Crystal record: BaPtTlSn2 (Imm2)

This crystal was built from BaPtInSn2 (Imm2; itself a constructed crystal) by replacing In by Tl.

How was it computed?
r2SCAN: meta-GGA DFT, gave the structure
HSE06: hybrid DFT, relaxed for itself
PBEsol: plane-wave DFT, relaxed for itself
MACE-MPA-0: machine-learned potential, relaxed for itself

Computing times, on virtual CPUs of a shared AMD EPYC server
Method | k-points | One run
r2SCAN | 9×9×9 | 2.3 min on 1 CPU
PBEsol | 9×9×9 | 90 s on 1 CPU
r2SCAN+SOC | 9×9×9 | 3 min on 2 CPUs
HSE06 | 7×7×7 | 64 s on 6 CPUs
MACE-MPA-0 | n/a | under 1 s on 1 CPU
One run is the wall time to compute the 5-atom cell from scratch, at fixed geometry with those k-points, plus any analysis of its bands, orbitals and charges, which differs between methods.

HSE06 tends to make a metal's bands too wide and its moments too large, so a GGA is often nearer to measurement. The density of states is a broadened average over interpolated bands, and can be 20% or more from the value at the Fermi level itself.

Where are the atoms?
The crystal is orthorhombic (Imm2). Its primitive cell in extended XYZ format, in Å:
5
Lattice="-4.8698 0 0 0 -5.0759 0 2.4349 2.5379 5.632" pbc="T T T"
Tl -2.435 0 2.746
Sn 0 0 4.64
Sn 0 -2.538 2.794
Ba -2.435 -2.538 5.62
Pt -2.435 -2.538 1.616

What is known of its stability?
At 0 K, r2SCAN finds no imaginary vibration at the zone centre.

What does the calculation predict?
Property | r2SCAN | HSE06 | PBEsol | MACE-MPA-0
Formation energy (eV/atom) | −0.628 | −0.636 | −0.606 | −0.558
Volume per atom (Å³) | 27.84 | 27.63 | 27.00 | 28.55
Bulk modulus (GPa) | n/a | n/a | 63 | 47
Density of states at E_F (states/eV per atom) | 0.42 | 0.35 | 0.43 | n/a
Shear modulus (GPa) | n/a | n/a | 23 | 18
Debye temperature from elasticity (K) | n/a | n/a | 173 | 153
Highest phonon at Γ (cm⁻¹) | 167 | n/a | 175 | 161

It has no band gap in r2SCAN. It has none in HSE06 either.